Relaxed surfaces of MgSiAsP (I212121)

Miller indices refer to the conventional cell with roughly a = 5.8 Å, b = 5.9 Å, c = 10.5 Å. A slab's termination, or an adsorbate's site, needn't be the most stable one. Unless it was free, the lattice is the bulk crystal's, which may come from another functional.

A (012) slab (12 As, 12 Mg, 12 P and 12 Si atoms), relaxed in r2SCAN+rVV10:
48
Lattice="5.7656 0 0 0 15.6313 0 0 0 24.3687" pbc="T T F"
P 4.264 13.276 6.943
As 4.757 1.733 7.005
As 4.089 9.589 7.06
P 4.387 5.969 7.463
Mg 3.138 15.474 7.627
Mg 3.251 3.686 7.683
Si 3.244 11.639 7.79
Si 3.145 7.698 7.988
Si 5.608 1.917 9.128
Mg 5.658 13.739 9.055
P 1.329 7.674 9.186
Mg 5.639 9.737 9.216
As 1.202 3.867 9.269
Si 5.739 5.841 9.26
As 1.523 11.705 9.335
P 1.327 0.2 9.391
P 4.252 1.994 10.972
Si 2.781 0.289 11.131
As 4.044 13.927 11.139
As 4.464 6.066 11.227
Mg 2.778 4.067 11.338
Mg 2.835 8.095 11.275
P 4.241 10.222 11.32
Si 2.783 11.952 11.302
Mg 5.661 2.483 13.031
P 1.359 11.959 13.049
As 1.581 0.484 13.142
Si 5.666 10.229 13.067
Mg 5.718 14.087 13.094
Si 5.664 6.261 13.238
As 1.162 8.254 13.229
P 1.369 4.556 13.396
P 4.21 6.35 14.978
As 4.406 10.477 15.034
Si 2.856 0.709 15.109
As 4.084 2.683 15.1
Si 2.725 4.634 15.241
Mg 2.756 12.444 15.153
P 4.212 14.508 15.183
Mg 2.775 8.443 15.313
Si 0.262 14.484 16.38
Si 0.361 10.543 16.579
Mg 0.368 2.864 16.685
Mg 0.255 6.707 16.742
P 1.505 0.581 16.906
As 1.206 12.593 17.309
As 1.874 4.818 17.364
P 1.382 8.905 17.426

A (110) slab (6 As, 6 Mg, 6 P and 6 Si atoms), relaxed in r2SCAN+rVV10 with the first 8 atoms held:
24
Lattice="6.618 0 0 -1.528 6.4392 0 0 0 24.8979" pbc="T T F"
As 3.837 0.668 11.264
Mg 4.11 3.239 11.399
Si 0.069 6.433 11.399
As -0.07 4.098 11.535
P 0.71 0.898 13.268
Si 0.881 3.141 13.451
Mg 3.458 6.335 13.451
P 3.024 3.826 13.634
As -0.082 3.845 6.818
As 4.256 0.88 7.273
Mg 0.301 6.291 7.609
Si 4.653 3.14 7.759
P 3.241 4.151 9.134
Mg 0.851 3.178 9.23
Si 3.449 6.412 9.314
P 0.494 0.672 9.568
As -0.272 3.848 15.347
Si 4.106 3.178 15.523
Mg -0.075 6.415 15.557
As 3.91 0.832 15.702
Si 3.853 6.219 17.139
Mg 1.082 2.924 17.334
P 3.423 4.041 17.474
P 0.59 0.5 17.936

A (102) slab (12 As, 12 Mg, 12 P and 12 Si atoms), relaxed in r2SCAN+rVV10:
48
Lattice="5.842 0 0 0 15.5174 0 0 0 24.22" pbc="T T F"
As 0.048 3.073 6.822
P 0.383 14.341 7.043
P 5.5 6.636 7.11
As 0.092 10.293 7.301
Mg 4.811 0.789 7.584
Mg 4.627 12.551 7.682
Si 4.704 4.672 7.788
Si 4.652 8.489 7.918
Mg 1.383 6.382 9.003
Si 1.308 14.202 9.012
Mg 1.319 2.658 9.12
As 2.783 8.536 9.194
P 2.614 12.333 9.218
As 2.806 0.521 9.259
P 3.081 4.534 9.297
Si 1.399 10.459 9.259
As 5.782 14.197 10.958
Si 4.267 0.463 11.123
P 5.491 2.378 11.082
Si 4.301 4.293 11.187
As 5.782 6.116 11.186
P 0.19 10.188 11.16
Mg 4.286 12.077 11.151
Mg 4.337 8.283 11.325
Mg 1.416 2.139 12.895
As 2.861 4.306 13.034
Si 1.38 6.129 13.033
P 3.111 0.235 13.06
P 2.57 8.044 13.138
Si 1.346 9.96 13.097
Mg 1.365 13.863 13.069
As 2.861 11.743 13.262
P 0.16 5.888 14.923
As 5.704 1.887 15.026
As 5.727 9.902 14.961
P 5.535 13.607 15.002
Si 4.32 15.481 14.961
Mg 4.24 7.765 15.1
Mg 4.304 4.041 15.217
Si 4.229 11.738 15.208
Si 1.731 1.934 16.302
Si 1.783 5.75 16.432
Mg 1.706 13.389 16.538
Mg 1.89 9.633 16.636
As 3.013 0.129 16.919
P 2.579 3.787 17.11
P 3.304 11.599 17.177
As 2.969 7.35 17.398

A (013) slab (16 As, 16 Mg, 16 P and 16 Si atoms), relaxed in r2SCAN+rVV10:
64
Lattice="5.7656 0 0 0 20.3711 0 0 0 26.2313" pbc="T T F"
As 3.483 19.69 7.574
P 1.648 5.28 7.803
P 4.229 15.82 8.008
As 4.562 11.349 8.275
Si 0.78 7.246 8.393
Si 2.95 17.577 8.394
Mg 0.615 3.125 8.473
Mg 3.164 13.501 8.547
As 1.859 0.789 8.753
P 4.415 7.329 8.982
Mg 2.848 9.481 8.988
Mg 5.542 19.709 9.261
Si 3.114 5.524 9.472
P 1.138 17.627 9.566
Si 5.578 15.836 9.828
As 4.28 3.524 9.992
As 1.062 13.882 10.05
Si 5.491 11.921 10.306
Si 2.94 1.665 10.672
P 1.297 10.346 10.856
Mg 0.038 8.182 11.033
P 4.322 0.054 11.324
As 1.773 6.121 11.352
Mg 2.782 18.381 11.461
As 4.357 16.352 11.766
Mg 0.049 4.259 11.977
P 4.18 12.378 12.125
Mg 2.618 14.417 12.108
P 1.478 2.176 12.331
Si 2.723 10.73 12.545
Si 0.047 0.508 12.935
As 4.042 8.77 12.853
Si 2.93 6.765 13.296
As 1.159 18.874 13.379
Si 5.606 16.914 13.686
P 4.361 5.096 13.9
Mg 5.5 13.226 14.123
P 1.297 15.266 14.106
Mg 2.932 3.013 14.254
As 1.475 11.291 14.465
Mg 5.664 9.262 14.771
As 4.656 1.151 14.879
P 1.439 7.219 14.907
Mg 2.921 19.462 15.198
P 4.179 17.298 15.375
Si 0.057 5.607 15.559
Si 2.608 15.723 15.925
As 1.398 3.749 16.239
As 3.945 13.762 16.181
Si 2.695 11.808 16.403
P 4.021 10.017 16.665
Si 0.232 1.748 16.76
Mg 2.659 7.934 16.971
Mg 5.73 18.163 17.243
P 1.533 20.315 17.249
As 4.742 6.483 17.478
Mg 0.281 14.143 17.685
Si 3.662 0.026 17.838
Mg 3.498 4.147 17.758
Si 0.067 10.066 17.838
As 1.68 16.295 17.956
P 1.346 11.823 18.223
P 4.531 1.993 18.428
As 0.6 7.954 18.657

A (001) slab (12 As, 12 Mg, 12 P and 12 Si atoms), relaxed in r2SCAN+rVV10:
48
Lattice="5.842 0 0 0 11.5313 0 0 0 29.8955" pbc="T T F"
As 2.565 3.477 7.098
As 0.556 1.973 7.272
Si 4.464 2.822 8.504
Mg 1.697 5.394 8.547
Mg 1.549 11.512 8.66
Si 3.546 9.313 9.034
P 3.143 7.216 9.612
P 5.517 4.447 9.693
P 3.344 1.38 9.823
P 5.536 10.009 9.781
Mg 1.444 2.846 10.696
Si 4.358 5.83 11.001
Mg 1.41 8.602 11.011
Si 4.512 0.008 11.097
As 2.865 4.514 12.248
As 2.963 10.274 12.35
As 0.127 1.293 12.356
As 5.788 7.037 12.418
Mg 4.398 2.902 13.625
Si 1.534 0.02 13.717
Si 1.448 5.743 13.672
Mg 4.373 8.677 13.818
P 2.776 1.441 14.948
P 0.282 4.278 14.928
P 2.624 7.207 14.948
P 0.282 10.136 14.968
Mg 4.373 5.738 16.077
Si 1.534 2.863 16.179
Si 1.448 8.671 16.223
Mg 4.398 11.512 16.27
As 0.127 1.59 17.54
As 2.963 4.141 17.546
As 5.788 7.377 17.478
As 2.865 9.9 17.648
Si 4.512 2.875 18.798
Mg 1.41 5.813 18.885
Si 4.358 8.584 18.894
Mg 1.444 0.037 19.2
P 3.344 1.503 20.073
P 5.536 4.405 20.115
P 5.517 9.967 20.202
P 3.143 7.198 20.284
Si 3.546 5.101 20.862
Mg 1.549 2.902 21.235
Mg 1.697 9.02 21.349
Si 4.464 0.061 21.391
As 0.556 0.91 22.624
As 2.565 10.937 22.797

A (110) slab (10 As, 10 Mg, 10 P and 10 Si atoms), relaxed in r2SCAN+rVV10 with the first 16 atoms held:
40
Lattice="6.618 0 0 -1.528 6.4392 0 0 0 33.1052" pbc="T T F"
P 0.71 0.898 13.268
Si 0.881 3.141 13.451
Mg 3.458 6.335 13.451
P 3.024 3.826 13.634
As -0.269 3.846 15.367
Si 4.108 3.171 15.503
Mg 0.003 6.416 15.503
As 3.97 0.836 15.638
P 3.221 4.075 17.371
Mg 0.88 3.073 17.555
Si 3.393 6.318 17.555
P 0.446 0.564 17.738
As 3.77 0.584 19.471
Mg 4.043 3.154 19.606
Si 0.002 6.349 19.606
As -0.137 4.013 19.742
As -0.06 3.843 6.801
As 4.282 0.871 7.258
Mg 0.327 6.28 7.614
Si 4.681 3.13 7.746
P 3.269 4.143 9.121
Mg 0.883 3.164 9.201
Si 3.479 6.403 9.297
P 0.522 0.663 9.576
As 3.862 0.656 11.241
Mg 4.1 3.236 11.402
Si 0.092 6.43 11.421
As -0.048 4.089 11.5
P 0.647 0.813 21.49
Si 0.842 3.058 21.641
Mg 3.359 6.269 21.686
P 2.985 3.742 21.846
As -0.311 3.759 23.549
Si 4.064 3.104 23.739
Mg -0.128 6.324 23.776
As 3.847 0.761 23.938
Si 3.805 6.144 25.359
Mg 1.041 2.839 25.538
P 3.377 3.966 25.688
P 0.542 0.422 26.154

A (012) slab (18 As, 18 Mg, 18 P and 18 Si atoms), relaxed in r2SCAN+rVV10 with the first 24 atoms held:
72
Lattice="5.7656 0 0 0 15.6313 0 0 0 30.1898" pbc="T T F"
P 1.441 11.987 12.981
Mg 0 2.468 13.093
Si 0 10.256 13.123
As 1.632 0.459 13.155
Si 0 6.293 13.186
As 1.251 8.275 13.155
Mg 0 14.081 13.216
P 1.441 4.562 13.328
P 4.324 6.355 14.922
Mg 2.883 12.467 15.033
Si 2.883 0.661 15.126
As 4.134 2.642 15.095
Si 2.883 4.624 15.064
As 4.515 10.458 15.095
Mg 2.883 8.449 15.157
P 4.324 14.561 15.268
P 1.441 0.723 16.862
As 1.632 4.826 17.035
Mg 0 6.834 16.974
As 1.251 12.641 17.035
Si 0 14.623 17.004
Mg 0 2.817 17.097
Si 0 10.66 17.067
P 1.441 8.929 17.209
As 4.848 1.707 7.03
P 4.381 13.275 6.958
As 4.222 9.582 7.07
P 4.474 5.95 7.432
Mg 3.225 15.452 7.648
Mg 3.336 3.668 7.662
Si 3.353 11.63 7.775
Si 3.249 7.69 7.96
P 1.42 7.67 9.135
Mg 5.754 13.737 9.091
Si 5.695 1.903 9.156
As 1.288 3.858 9.247
Si 0.069 5.836 9.222
Mg 5.734 9.736 9.258
As 1.627 11.697 9.306
P 1.426 0.198 9.417
P 4.353 1.984 11.016
Si 2.872 0.276 11.162
As 4.555 6.076 11.186
Mg 2.933 8.111 11.207
As 4.151 13.926 11.181
Mg 2.886 4.06 11.29
Si 2.884 11.958 11.269
P 4.336 10.226 11.367
P 4.336 10.69 18.823
Mg 2.886 1.225 18.9
Si 2.884 8.958 18.92
Si 2.872 5.008 19.028
As 4.151 6.99 19.008
Mg 2.933 12.805 18.983
As 4.555 14.84 19.003
P 4.353 3.301 19.174
P 1.426 5.087 20.773
As 1.288 1.427 20.943
As 1.627 9.219 20.884
Mg 5.734 11.18 20.932
Si 5.695 3.382 21.034
Si 0.069 15.08 20.968
Mg 5.754 7.178 21.099
P 1.42 13.246 21.055
Si 3.249 13.225 22.229
Si 3.353 9.286 22.415
Mg 3.336 1.617 22.528
Mg 3.225 5.464 22.542
P 4.474 14.966 22.758
As 4.222 11.334 23.119
As 4.848 3.578 23.159
P 4.381 7.641 23.232

A (102) slab (18 As, 18 Mg, 18 P and 18 Si atoms), relaxed in r2SCAN+rVV10 with the first 24 atoms held:
72
Lattice="5.842 0 0 0 15.5174 0 0 0 30.0072" pbc="T T F"
As 2.921 4.282 12.947
Mg 1.461 2.145 13.013
Si 1.461 9.931 13.043
P 3.182 0.261 13.075
Si 1.461 6.108 13.106
P 2.66 8.019 13.075
Mg 1.461 13.894 13.136
As 2.921 11.757 13.202
Mg 4.382 7.762 14.942
As 0 9.898 14.876
Si 4.382 0.03 14.973
P 0.261 5.877 15.004
Si 4.382 11.724 15.035
P 5.581 13.636 15.004
As 0 1.856 15.131
Mg 4.382 3.993 15.065
As 2.921 15.514 16.805
P 2.66 3.735 16.933
Si 1.461 5.647 16.902
P 3.182 11.494 16.933
Mg 1.461 13.378 16.871
Si 1.461 1.823 16.964
Mg 1.461 9.609 16.994
As 2.921 7.473 17.06
As 0.17 3.07 6.837
P 5.631 6.641 7.115
P 0.478 14.355 7.064
As 0.182 10.317 7.274
Mg 4.902 0.802 7.593
Mg 4.71 12.567 7.666
Si 4.811 4.679 7.765
Si 4.759 8.498 7.888
Si 1.398 14.215 9.036
Mg 1.469 6.381 9.053
As 2.872 8.54 9.132
Mg 1.414 2.656 9.156
Si 1.498 10.467 9.226
P 2.708 12.343 9.216
As 2.907 0.524 9.272
P 3.182 4.538 9.262
As 0.046 14.216 10.998
Si 4.354 0.477 11.144
P 5.59 2.382 11.12
Si 4.394 4.291 11.149
P 0.286 10.177 11.123
Mg 4.409 12.092 11.123
As 0.027 6.116 11.241
Mg 4.422 8.271 11.252
Mg 4.422 3.483 18.755
As 0.027 5.639 18.766
P 0.286 1.577 18.884
Si 4.394 7.463 18.858
P 5.59 9.372 18.887
Si 4.354 11.277 18.863
Mg 4.409 15.18 18.884
As 0.046 13.055 19.009
P 3.182 7.216 20.746
As 2.907 11.231 20.735
Si 1.498 1.287 20.782
P 2.708 14.929 20.791
As 2.872 3.214 20.875
Mg 1.414 9.099 20.852
Mg 1.469 5.374 20.954
Si 1.398 13.057 20.971
Si 4.759 3.257 22.119
Si 4.811 7.075 22.242
Mg 4.71 14.705 22.341
Mg 4.902 10.952 22.414
As 0.182 1.437 22.733
P 5.631 5.113 22.893
P 0.478 12.917 22.943
As 0.17 8.684 23.17
